Relaxed structures from a DFT study of these cases:
- Mo vacancy in Mo5Si3 (I4/mcm)
- Si vacancy in Mo5Si3 (I4/mcm)
- interstitial Si in Mo5Si3 (I4/mcm)
- interstitial Mo in Mo5Si3 (I4/mcm)
- Mo on Si's site in Mo5Si3 (I4/mcm)
- Si on Mo's site in Mo5Si3 (I4/mcm)

They can include metastable forms and reference structures, such as a clean host or a free molecule. Learned potentials proposed many of the starting structures, and made any amorphous part.

A periodic cell (Mo120Si73), relaxed in r2SCAN:
193
Lattice="-9.6414 9.6414 0 -9.6414 -9.6414 0 0 9.6414 14.6871" pbc="T T T"
Si -8.038 -6.429 -0.001
Mo -8.911 -2.166 0
Mo -2.148 -0.752 0
Mo -11.801 -0.725 0.014
Mo -7.478 0.722 0.003
Mo -17.125 0.772 0.006
Mo -10.401 2.163 0.006
Mo -15.19 2.672 0.008
Mo -5.573 2.668 0.024
Si -11.222 6.436 0.012
Mo -8.873 7.518 0.037
Si -16.115 -1.512 0.538
Mo -7.002 5.279 0.456
Mo -9.66 -4.811 1.212
Si -9.646 0.001 1.222
Mo -4.815 -0.008 1.216
Si -14.456 4.825 1.22
Mo -9.626 4.792 1.246
Si -9.643 9.653 1.236
Mo -14.41 0.061 1.258
Si -4.757 4.786 1.284
Si -8.034 -3.212 2.432
Mo -5.561 -2.664 2.437
Mo -10.387 -2.155 2.442
Si -12.852 -1.609 2.442
Mo -7.487 -0.753 2.446
Mo -2.159 0.737 2.445
Si -6.428 1.569 2.447
Mo -18.552 2.168 2.448
Si -1.621 3.212 2.432
Mo -16.623 4.083 2.438
Si -12.847 8.027 2.442
Mo -12.299 -4.067 2.461
Mo -11.793 0.748 2.464
Si -16.071 1.626 2.458
Mo -8.899 2.138 2.48
Mo -4.08 2.641 2.471
Mo -13.715 2.675 2.454
Si -11.253 3.206 2.459
Mo -12.299 5.566 2.451
Si -8.02 6.463 2.543
Mo -10.388 7.484 2.474
Mo -6.965 3.988 2.645
Mo -5.514 6.948 2.592
Mo -7.525 8.964 2.579
Mo -9.647 -4.82 3.657
Mo -14.457 0.007 3.7
Si -9.642 -0.003 3.669
Mo -4.813 -0.007 3.67
Si -14.461 4.819 3.658
Mo -9.635 4.811 3.686
Si -4.796 4.794 3.727
Si -9.671 9.659 3.696
Si -11.249 -3.21 4.887
Mo -8.903 -2.16 4.878
Si -6.432 -1.615 4.875
Mo -11.802 -0.742 4.897
Mo -7.478 0.736 4.896
Si -12.852 1.614 4.901
Si -3.204 1.608 4.899
Mo -10.392 2.152 4.905
Mo -5.558 2.645 4.934
Mo -15.209 2.662 4.892
Si -17.678 3.218 4.88
Mo -12.3 4.076 4.887
Mo -2.652 4.077 4.907
Mo -16.621 5.558 4.868
Si -11.247 6.431 4.885
Mo -13.713 6.976 4.873
Mo -4.062 6.982 4.941
Mo -8.902 7.482 4.93
Si -6.438 8.032 4.937
Mo -11.802 8.897 4.897
Mo -7.485 10.412 4.936
Mo -10.386 11.806 4.899
Si -8.042 3.192 4.953
Mo -6.978 5.561 4.958
Mo -9.64 -4.818 6.105
Mo -14.465 -0.001 6.135
Si -9.645 0 6.108
Mo -4.821 0.001 6.108
Si -14.458 4.815 6.09
Mo -9.642 4.821 6.131
Si -4.815 4.817 6.149
Si -9.641 9.645 6.131
Si -8.032 -3.204 7.302
Mo -10.412 -2.157 7.303
Mo -7.482 -0.739 7.31
Mo -11.806 0.745 7.34
Mo -8.897 2.161 7.343
Mo -13.719 2.652 7.332
Si -11.249 3.204 7.34
Si -1.614 3.211 7.338
Mo -16.623 4.062 7.299
Mo -12.287 5.558 7.305
Mo -2.662 5.568 7.347
Mo -15.203 6.978 7.281
Mo -10.378 7.478 7.343
Si -12.833 8.042 7.286
Mo -11.793 10.392 7.335
Mo -8.899 11.802 7.343
Si -6.431 1.606 7.354
Mo -4.076 2.659 7.352
Mo -6.976 4.072 7.366
Si -8.026 6.432 7.365
Mo -5.558 6.979 7.371
Si -3.218 8.037 7.359
Mo -7.481 8.903 7.361
Si -6.431 11.249 7.352
Si -9.659 0.029 8.543
Si -14.435 4.796 8.512
Mo -9.649 14.457 8.539
Mo -9.634 4.813 8.569
Si -4.819 4.82 8.581
Mo -14.453 9.635 8.554
Si -9.638 9.642 8.57
Mo -4.821 9.647 8.582
Mo -16.589 5.514 9.647
Mo -13.63 6.965 9.595
Mo -8.964 -2.116 9.66
Si -16.104 8.02 9.696
Mo -11.809 -0.731 9.791
Mo -7.484 0.747 9.766
Si -12.853 1.621 9.807
Mo -10.378 2.159 9.794
Mo -15.216 2.658 9.778
Mo -5.566 2.657 9.788
Si -8.027 3.206 9.798
Mo -12.283 4.08 9.769
Mo -2.675 4.074 9.785
Mo -6.978 5.561 9.802
Si -11.21 6.428 9.793
Si -1.626 6.43 9.782
Mo -4.083 6.982 9.802
Mo -8.888 7.487 9.794
Si -6.429 8.034 9.807
Mo -11.78 8.899 9.76
Mo -7.487 10.387 9.798
Si -12.848 11.253 9.78
Mo -10.39 11.793 9.776
Si -8.033 12.852 9.797
Si -9.653 0.001 11.004
Si -14.428 4.757 10.955
Mo -9.633 4.815 11.023
Si -4.825 4.815 11.02
Mo -14.433 9.626 10.994
Si -9.643 9.646 11.017
Mo -4.831 9.66 11.028
Mo -9.702 14.41 10.982
Si -17.771 6.474 11.702
Mo -14.92 7.002 11.783
Mo -11.799 0.748 12.246
Mo -8.89 2.148 12.239
Si -11.256 3.204 12.243
Mo -6.98 4.072 12.245
Mo -2.672 5.549 12.231
Mo -12.31 5.573 12.215
Si -8.021 6.436 12.244
Mo -5.558 6.977 12.244
Mo -10.363 7.478 12.236
Mo -0.772 7.483 12.233
Si -3.212 8.038 12.24
Mo -17.16 8.873 12.203
Mo -7.475 8.911 12.239
Mo -11.804 10.401 12.233
Si -16.078 11.222 12.227
Mo -8.917 11.801 12.225
Mo -13.739 12.295 12.243
Mo -13.733 2.684 12.26
Si -12.777 8.073 12.315
Si -6.454 11.321 12.253
Si -11.244 12.867 12.302
Mo -6.976 13.906 12.263
Mo -9.56 14.548 13.447
Si -9.623 -0.018 13.463
Mo -9.649 4.831 13.464
Si -4.82 4.82 13.463
Si -14.523 4.881 13.463
Si -16.419 6.778 13.463
Mo -14.548 9.56 13.479
Si -9.644 9.644 13.463
Mo -4.831 9.649 13.463
Si -12.867 11.244 14.624
Si -8.073 12.777 14.611
Mo -10.39 2.158 14.681
Mo -12.325 4.092 14.666
Mo -6.977 5.558 14.682
Si -11.321 6.454 14.673
Mo -13.906 6.976 14.664
Mo -4.072 6.98 14.682
Si -6.436 8.021 14.682
Si -3.204 11.256 14.684
Mo -12.295 13.739 14.683

A periodic cell (Mo120Si73), relaxed in r2SCAN:
193
Lattice="-9.6414 9.6414 0 -9.6414 -9.6414 0 0 9.6414 14.6871" pbc="T T T"
Mo -6.988 -4.075 0.001
Mo -8.896 -2.167 0.001
Si -16.077 -1.615 0.001
Si -6.431 -1.61 0
Si -12.841 1.621 0.028
Si -8.051 3.253 0.109
Si -11.209 6.411 0.109
Mo -9.642 -4.821 1.226
Mo -14.468 -0.006 1.218
Si -9.643 -0.026 1.22
Mo -4.821 0 1.226
Si -10.379 4.083 1.235
Si -14.488 4.82 1.22
Si -4.803 4.807 1.211
Mo -8.72 5.743 1.217
Si -9.655 9.659 1.211
Mo -12.299 -4.091 2.446
Mo -5.556 -2.666 2.445
Mo -10.39 -2.177 2.448
Si -12.869 -1.632 2.439
Mo -7.487 -0.736 2.445
Si -16.094 1.594 2.439
Si -6.458 1.623 2.436
Mo -8.976 2.131 2.443
Mo -18.553 2.163 2.446
Mo -16.639 4.072 2.448
Mo -12.331 5.486 2.443
Mo -5.544 6.943 2.446
Si -12.839 8.004 2.436
Mo -7.519 8.918 2.446
Si -8.027 -3.207 2.452
Mo -11.802 0.671 2.451
Mo -2.163 0.732 2.45
Mo -13.791 2.66 2.451
Mo -4.088 2.658 2.45
Si -1.62 3.201 2.455
Mo -6.941 4.107 2.45
Mo -10.355 7.521 2.45
Si -11.426 3.036 2.996
Si -7.879 6.583 3.207
Mo -9.676 4.786 3.572
Mo -9.645 -4.825 3.674
Mo -14.484 -0.021 3.683
Si -9.642 -0.022 3.681
Mo -4.826 -0.005 3.668
Si -14.484 4.82 3.681
Si -4.806 4.804 3.687
Si -9.658 9.656 3.687
Si -8.046 3.212 4.837
Si -11.25 6.416 4.837
Si -11.257 -3.218 4.902
Mo -8.904 -2.172 4.894
Si -6.437 -1.617 4.893
Mo -11.807 -0.759 4.913
Mo -7.482 0.739 4.901
Si -12.846 1.616 4.892
Si -3.212 1.609 4.891
Mo -5.563 2.646 4.917
Mo -15.221 2.655 4.913
Si -17.68 3.206 4.902
Mo -2.653 4.072 4.9
Mo -16.634 5.558 4.894
Mo -13.723 6.98 4.901
Mo -4.079 6.97 4.916
Si -6.465 7.997 4.928
Mo -11.816 8.899 4.917
Mo -7.492 10.383 4.916
Mo -10.39 11.809 4.9
Mo -10.335 2.094 5.009
Mo -12.368 4.127 5.009
Mo -6.899 5.465 5.065
Mo -8.997 7.564 5.065
Mo -9.644 -4.823 6.131
Mo -14.47 -0.008 6.116
Si -9.632 -0.04 6.137
Mo -4.824 -0.003 6.112
Si -14.502 4.83 6.137
Mo -9.645 4.818 6.108
Si -4.769 4.794 6.155
Si -9.668 9.693 6.155
Mo -7.483 -0.747 7.346
Mo -11.808 0.731 7.35
Si -6.421 1.592 7.34
Mo -13.731 2.654 7.35
Si -11.259 3.203 7.331
Si -17.676 6.427 7.348
Si -8.03 6.432 7.335
Mo -15.209 6.979 7.346
Si -12.87 8.041 7.34
Si -3.212 8.023 7.342
Si -6.439 11.25 7.342
Mo -10.385 -2.169 7.353
Mo -8.874 2.155 7.374
Mo -4.076 2.656 7.361
Mo -6.98 4.034 7.404
Mo -16.631 4.077 7.353
Mo -12.307 5.588 7.374
Mo -2.651 5.561 7.363
Mo -5.558 6.977 7.366
Mo -10.428 7.482 7.404
Mo -7.485 8.904 7.366
Mo -11.806 10.386 7.361
Mo -8.901 11.811 7.363
Si -11.251 12.853 7.36
Mo -9.641 4.821 8.548
Si -9.643 -0.001 8.565
Si -14.463 4.819 8.565
Si -4.817 4.82 8.583
Mo -14.459 9.645 8.567
Si -9.643 9.645 8.583
Mo -4.825 9.637 8.564
Mo -9.641 14.463 8.594
Mo -8.893 -2.159 9.778
Mo -11.806 -0.743 9.779
Mo -7.477 0.753 9.778
Si -12.853 1.609 9.776
Mo -10.389 2.168 9.779
Mo -15.205 2.656 9.779
Mo -5.562 2.66 9.798
Si -8.032 3.216 9.79
Mo -12.294 4.073 9.779
Mo -2.657 4.079 9.799
Mo -16.621 5.569 9.778
Mo -6.983 5.569 9.794
Si -11.246 6.431 9.79
Si -1.606 6.431 9.8
Mo -13.709 6.985 9.778
Mo -4.073 6.982 9.793
Mo -8.893 7.479 9.794
Si -16.068 8.036 9.771
Si -6.429 8.033 9.797
Mo -11.802 8.9 9.798
Mo -7.48 10.389 9.793
Si -12.847 11.257 9.789
Mo -10.383 11.805 9.799
Si -8.031 12.856 9.8
Si -9.641 0.011 10.99
Si -14.451 4.821 10.99
Mo -9.638 4.824 11.005
Si -4.818 4.823 11.014
Mo -14.454 9.649 11.009
Si -9.639 9.644 11.014
Mo -4.819 9.643 11.011
Mo -9.637 14.466 11.05
Mo -11.806 0.75 12.214
Si -6.432 1.621 12.237
Mo -8.897 2.187 12.207
Mo -13.712 2.656 12.214
Si -11.249 3.213 12.23
Mo -6.984 4.087 12.227
Mo -12.275 5.565 12.207
Mo -2.67 5.576 12.223
Si -17.67 6.433 12.239
Si -8.028 6.434 12.236
Mo -15.183 7.004 12.175
Mo -5.562 6.984 12.235
Mo -10.375 7.478 12.227
Mo -0.76 7.51 12.185
Si -12.841 8.03 12.237
Si -3.216 8.039 12.242
Mo -17.099 8.92 12.175
Mo -7.478 8.9 12.235
Mo -11.81 10.384 12.22
Si -6.423 11.246 12.242
Mo -8.886 11.792 12.223
Mo -13.72 12.294 12.22
Mo -6.952 13.702 12.185
Si -11.241 12.863 12.271
Si -9.668 0.098 13.401
Si -14.364 4.794 13.401
Si -4.861 4.836 13.44
Si -9.626 9.601 13.44
Mo -9.638 4.824 13.46
Mo -14.459 9.644 13.46
Mo -4.819 9.643 13.467
Mo -9.634 14.469 13.583
Mo -6.768 15.168 14.457
Mo -8.935 17.335 14.457
Mo -10.347 11.689 14.588
Mo -12.415 13.757 14.588
Mo -10.386 2.177 14.686
Si -8.033 3.213 14.68
Mo -12.285 4.076 14.686
Si -11.249 6.429 14.68
Mo -13.714 6.973 14.651
Mo -4.064 6.976 14.681
Mo -11.8 8.891 14.662
Mo -2.154 8.888 14.67
Mo -17.131 10.389 14.651
Mo -7.486 10.398 14.681
Si -3.208 11.254 14.681
Mo -15.213 12.304 14.662
Mo -5.574 12.308 14.67

A periodic cell (Mo120Si73), relaxed in r2SCAN:
193
Lattice="-9.6414 9.6414 0 -9.6414 -9.6414 0 0 9.6414 14.6871" pbc="T T T"
Si -8.053 -6.427 0.003
Mo -6.993 -4.079 0.031
Si -11.248 -3.233 0.003
Mo -13.713 -2.667 0.015
Mo -4.074 -2.642 0.019
Mo -8.9 -2.172 0.031
Si -16.075 -1.612 0.004
Si -6.433 -1.612 0.007
Mo -17.129 0.749 0.015
Mo -7.463 0.746 0.019
Si -12.846 1.616 0.049
Mo -10.371 2.156 0.047
Mo -12.306 4.091 0.047
Mo -11.798 -0.802 0.115
Mo -15.264 2.665 0.115
Mo -9.64 -4.819 1.23
Mo -14.458 0.004 1.243
Mo -4.819 0.002 1.215
Mo -9.641 4.821 1.223
Si -4.822 4.823 1.211
Si -9.639 9.64 1.211
Si -9.632 -0.003 1.259
Si -14.465 4.83 1.259
Si -11.25 -6.429 2.43
Mo -12.299 -4.074 2.442
Si -3.212 -1.615 2.428
Mo -2.16 0.744 2.419
Si -6.435 1.609 2.428
Mo -18.536 2.163 2.442
Mo -4.077 2.661 2.419
Mo -6.987 4.086 2.422
Si -8.03 6.432 2.433
Mo -5.569 6.984 2.443
Mo -10.376 7.475 2.422
Mo -7.478 8.893 2.443
Si -8.03 -3.21 2.467
Mo -5.569 -2.658 2.457
Mo -10.376 -2.167 2.478
Si -12.853 -1.615 2.472
Mo -7.478 -0.749 2.457
Mo -11.801 0.744 2.482
Si -16.077 1.609 2.472
Mo -8.895 2.163 2.459
Mo -13.718 2.661 2.482
Si -11.25 3.212 2.47
Mo -16.629 4.086 2.478
Mo -12.299 5.567 2.459
Si -4.823 4.83 3.641
Si -9.632 9.639 3.641
Mo -9.641 -4.82 3.677
Mo -14.46 0.002 3.685
Si -9.639 -0.001 3.689
Mo -4.816 0.004 3.657
Si -14.463 4.823 3.689
Mo -9.64 4.823 3.67
Mo -5.623 2.665 4.785
Mo -11.798 8.839 4.785
Si -11.254 -3.208 4.908
Mo -8.898 -2.161 4.91
Si -6.433 -1.612 4.896
Mo -11.797 -0.739 4.91
Mo -7.488 0.749 4.885
Si -12.851 1.612 4.916
Si -3.205 1.616 4.852
Mo -10.384 2.155 4.907
Mo -15.201 2.666 4.91
Si -17.67 3.208 4.908
Si -8.053 3.214 4.897
Mo -12.307 4.078 4.907
Mo -2.665 4.091 4.854
Mo -16.623 5.564 4.91
Mo -6.993 5.562 4.869
Si -11.248 6.409 4.897
Mo -13.713 6.974 4.885
Mo -4.074 7 4.881
Mo -8.9 7.469 4.869
Si -6.433 8.029 4.893
Mo -7.463 10.388 4.881
Mo -10.371 11.797 4.854
Mo -9.646 -4.825 6.124
Mo -14.462 0 6.13
Si -9.638 -0.001 6.131
Mo -4.827 -0.006 6.091
Si -14.463 4.824 6.131
Mo -9.644 4.818 6.126
Si -4.86 4.905 6.065
Si -9.557 9.602 6.065
Mo -4.219 2.776 7.063
Mo -11.686 10.243 7.063
Mo -10.384 -2.162 7.346
Mo -7.486 -0.743 7.344
Si -6.449 1.603 7.339
Mo -8.902 2.16 7.347
Si -1.638 3.182 7.252
Mo -16.624 4.078 7.346
Mo -6.986 4.084 7.337
Mo -12.302 5.56 7.347
Mo -2.679 5.564 7.318
Si -8.031 6.431 7.342
Mo -15.205 6.976 7.344
Mo -5.565 6.994 7.35
Mo -10.378 7.476 7.337
Si -12.859 8.013 7.339
Mo -7.468 8.897 7.35
Mo -8.899 11.783 7.318
Mo -11.798 0.739 7.353
Mo -13.723 2.664 7.353
Si -11.255 3.207 7.354
Si -17.68 6.423 7.364
Si -3.208 8.027 7.352
Si -6.435 11.254 7.352
Si -9.639 -0.004 8.573
Si -14.466 4.824 8.573
Mo -9.642 4.82 8.578
Si -4.839 4.82 8.551
Mo -14.458 9.645 8.564
Si -9.642 9.623 8.551
Mo -4.817 9.645 8.575
Mo -9.676 14.427 8.563
Si -12.705 11.398 8.745
Mo -8.904 -2.173 9.794
Mo -11.8 -0.745 9.794
Mo -7.478 0.726 9.794
Si -12.841 1.621 9.794
Mo -10.37 2.161 9.794
Mo -5.439 2.626 9.794
Mo -15.207 2.662 9.794
Si -7.98 3.196 9.794
Mo -12.301 4.092 9.794
Mo -2.707 4.083 9.794
Mo -16.635 5.559 9.794
Mo -6.978 5.555 9.794
Si -1.615 6.425 9.794
Si -11.266 6.482 9.794
Mo -13.736 6.984 9.794
Mo -4.083 6.974 9.794
Mo -8.907 7.484 9.794
Si -16.068 8.035 9.794
Si -6.436 8.026 9.794
Mo -11.836 9.023 9.794
Mo -7.488 10.379 9.794
Mo -10.379 11.755 9.794
Si -8.037 12.847 9.794
Si -12.706 11.398 10.842
Si -9.639 -0.004 11.015
Si -14.466 4.824 11.015
Mo -9.642 4.82 11.009
Si -4.839 4.82 11.037
Mo -14.458 9.645 11.024
Si -9.642 9.623 11.037
Mo -4.817 9.645 11.013
Mo -9.676 14.427 11.025
Mo -11.798 0.739 12.235
Si -6.449 1.603 12.248
Mo -8.903 2.16 12.241
Mo -13.723 2.664 12.235
Si -11.255 3.207 12.234
Mo -12.302 5.56 12.241
Si -8.031 6.431 12.245
Mo -15.205 6.976 12.243
Mo -5.565 6.994 12.238
Mo -0.743 7.479 12.242
Si -12.86 8.013 12.248
Si -3.208 8.027 12.236
Mo -17.127 8.899 12.243
Mo -7.468 8.897 12.238
Si -6.435 11.254 12.236
Mo -6.983 13.719 12.242
Si -8.039 16.064 12.224
Mo -6.986 4.084 12.25
Mo -2.679 5.564 12.269
Mo -10.378 7.476 12.25
Mo -8.899 11.783 12.269
Si -11.28 12.824 12.335
Mo -11.686 10.243 12.525
Mo -13.861 12.417 12.525
Si -9.638 -0.001 13.457
Si -14.463 4.824 13.457
Mo -9.644 4.818 13.461
Si -4.86 4.905 13.523
Mo -14.468 9.635 13.497
Si -9.557 9.602 13.523
Mo -4.82 9.642 13.458
Mo -9.646 14.458 13.464
Mo -10.384 2.155 14.681
Mo -12.307 4.078 14.681
Mo -2.155 8.902 14.677
Si -3.209 11.253 14.672
Mo -5.56 12.307 14.677
Si -8.029 12.85 14.679
Mo -6.982 15.205 14.677
Si -11.254 16.075 14.679
Mo -8.898 17.121 14.677

A periodic cell (Mo121Si72), relaxed in r2SCAN:
193
Lattice="-9.6414 9.6414 0 -9.6414 -9.6414 0 0 9.6414 14.6871" pbc="T T T"
Mo -10.391 -7.457 0.001
Si -8.033 -6.427 0.002
Mo -12.278 -5.571 0.001
Si -11.248 -3.213 0.002
Mo -13.71 -2.676 0.046
Mo -4.059 -2.666 0.007
Si -6.434 -1.613 0.002
Mo -2.154 -0.753 0.021
Mo -11.8 -0.748 0.015
Mo -17.138 0.752 0.046
Mo -7.487 0.762 0.007
Si -3.211 1.61 0.005
Mo -15.21 2.662 0.015
Mo -5.573 2.667 0.021
Mo -10.36 2.065 0.08
Mo -12.398 4.102 0.08
Mo -6.71 5.491 0.311
Mo -8.971 7.752 0.311
Mo -9.636 -4.815 1.223
Mo -14.47 -0.008 1.224
Si -9.635 -0.022 1.235
Mo -4.819 0.002 1.223
Si -14.484 4.827 1.235
Mo -9.609 4.853 1.179
Si -4.678 4.775 1.308
Si -9.687 9.784 1.308
Si -8.024 -3.203 2.439
Mo -5.558 -2.661 2.443
Si -12.839 -1.608 2.442
Mo -7.482 -0.738 2.443
Si -16.07 1.623 2.442
Si -11.232 3.231 2.395
Mo -12.262 -4.07 2.485
Mo -10.373 -2.155 2.454
Si -3.222 -1.603 2.45
Mo -11.811 0.748 2.46
Mo -2.173 0.749 2.489
Si -6.424 1.599 2.45
Mo -18.532 2.201 2.485
Mo -8.887 2.153 2.461
Mo -4.072 2.647 2.489
Mo -13.714 2.651 2.46
Si -1.607 3.214 2.461
Mo -16.617 4.089 2.454
Mo -12.309 5.575 2.461
Si -8.011 6.451 2.499
Mo -5.535 7.004 2.522
Mo -7.458 8.927 2.522
Mo -6.943 4.049 2.551
Mo -10.413 7.519 2.551
Mo -9.629 4.833 3.65
Mo -9.633 -4.812 3.67
Mo -14.453 0.009 3.676
Si -9.638 0.009 3.664
Mo -4.819 0.001 3.681
Si -14.453 4.824 3.664
Si -4.8 4.824 3.712
Si -9.638 9.662 3.712
Si -11.247 -3.207 4.888
Mo -8.89 -2.157 4.881
Si -6.427 -1.607 4.885
Mo -11.801 -0.735 4.881
Mo -7.477 0.751 4.89
Si -12.845 1.617 4.893
Si -3.211 1.61 4.922
Mo -10.383 2.169 4.883
Mo -15.197 2.661 4.881
Mo -5.56 2.656 4.923
Si -17.669 3.216 4.888
Si -8.033 3.215 4.903
Mo -12.293 4.079 4.883
Mo -2.65 4.074 4.91
Mo -16.619 5.572 4.881
Mo -6.975 5.569 4.925
Si -11.247 6.429 4.903
Mo -13.711 6.985 4.89
Mo -4.065 6.991 4.909
Mo -8.893 7.487 4.925
Si -6.424 8.038 4.923
Mo -11.806 8.902 4.923
Mo -7.471 10.397 4.909
Mo -10.388 11.812 4.91
Mo -9.637 -4.816 6.114
Mo -14.456 0.006 6.118
Si -9.642 0.013 6.094
Mo -4.823 -0.002 6.127
Si -14.45 4.82 6.094
Mo -9.642 4.82 6.112
Si -4.818 4.821 6.131
Si -9.642 9.644 6.131
Si -8.022 -3.202 7.324
Mo -10.436 -2.153 7.254
Mo -7.486 -0.731 7.308
Mo -11.809 0.745 7.319
Mo -8.899 2.175 7.326
Mo -13.717 2.653 7.319
Mo -4.085 2.654 7.346
Si -11.253 3.209 7.333
Mo -16.615 4.026 7.254
Mo -6.985 4.078 7.346
Mo -12.287 5.563 7.326
Mo -2.666 5.589 7.312
Si -8.034 6.428 7.35
Mo -15.193 6.976 7.308
Mo -5.568 6.98 7.345
Mo -10.384 7.477 7.346
Si -3.231 8.042 7.342
Mo -7.482 8.895 7.345
Mo -11.808 10.377 7.346
Si -6.42 11.231 7.342
Mo -8.873 11.796 7.312
Si -6.439 1.609 7.353
Si -12.853 8.023 7.353
Si -11.257 12.847 7.351
Si -9.674 0.07 8.519
Si -14.392 4.788 8.519
Mo -9.645 14.458 8.533
Mo -9.645 4.817 8.565
Si -4.849 4.826 8.558
Mo -14.469 9.634 8.574
Si -9.636 9.613 8.558
Mo -4.823 9.639 8.574
Mo -9.023 -2.059 9.566
Mo -16.521 5.439 9.566
Mo -2.715 4.115 9.709
Si -16.109 7.994 9.716
Mo -10.347 11.747 9.709
Mo -11.818 -0.737 9.766
Mo -7.501 0.735 9.777
Si -12.854 1.608 9.799
Mo -10.393 2.165 9.792
Mo -15.199 2.644 9.766
Mo -5.578 2.65 9.776
Si -8.039 3.2 9.791
Mo -12.297 4.069 9.792
Mo -6.994 5.556 9.796
Si -11.262 6.423 9.791
Si -1.628 6.418 9.802
Mo -13.727 6.961 9.777
Mo -4.088 6.981 9.783
Mo -8.906 7.469 9.796
Si -6.438 8.024 9.799
Mo -11.812 8.884 9.776
Mo -7.481 10.374 9.783
Si -12.854 11.25 9.815
Si -8.045 12.834 9.802
Si -9.665 0.002 10.999
Si -14.46 4.798 10.999
Mo -9.649 4.813 11.017
Si -4.849 4.816 11.004
Mo -14.507 9.596 11.009
Si -9.647 9.613 11.004
Mo -4.826 9.636 11.018
Mo -9.62 14.483 11.01
Si -17.491 6.612 11.326
Si -11.409 12.694 11.784
Mo -11.807 0.718 12.243
Si -6.467 1.58 12.247
Mo -8.913 2.153 12.242
Mo -13.744 2.656 12.243
Si -11.269 3.193 12.231
Mo -6.996 4.068 12.24
Mo -12.309 5.549 12.242
Mo -2.695 5.497 12.221
Si -8.032 6.43 12.239
Mo -5.563 6.973 12.24
Mo -10.394 7.466 12.24
Mo -0.738 7.475 12.222
Si -12.882 7.995 12.247
Mo -7.489 8.899 12.24
Mo -11.821 10.297 12.225
Mo -8.965 11.767 12.221
Mo -13.806 12.282 12.225
Mo -6.987 13.724 12.222
Mo -15.222 6.909 12.27
Si -3.207 8.009 12.25
Mo -17.194 8.881 12.27
Si -6.453 11.255 12.25
Mo -10.13 13.974 13.376
Mo -8.43 15.673 13.443
Si -9.671 0.018 13.482
Si -14.444 4.791 13.482
Mo -9.645 4.817 13.46
Si -4.833 4.815 13.461
Mo -14.477 9.626 13.467
Si -9.647 9.629 13.461
Mo -4.826 9.636 13.464
Si -8.041 12.903 14.637
Si -11.2 16.063 14.637
Mo -6.981 5.563 14.683
Mo -8.9 7.481 14.683
Si -16.091 8.012 14.665
Si -12.851 11.252 14.664
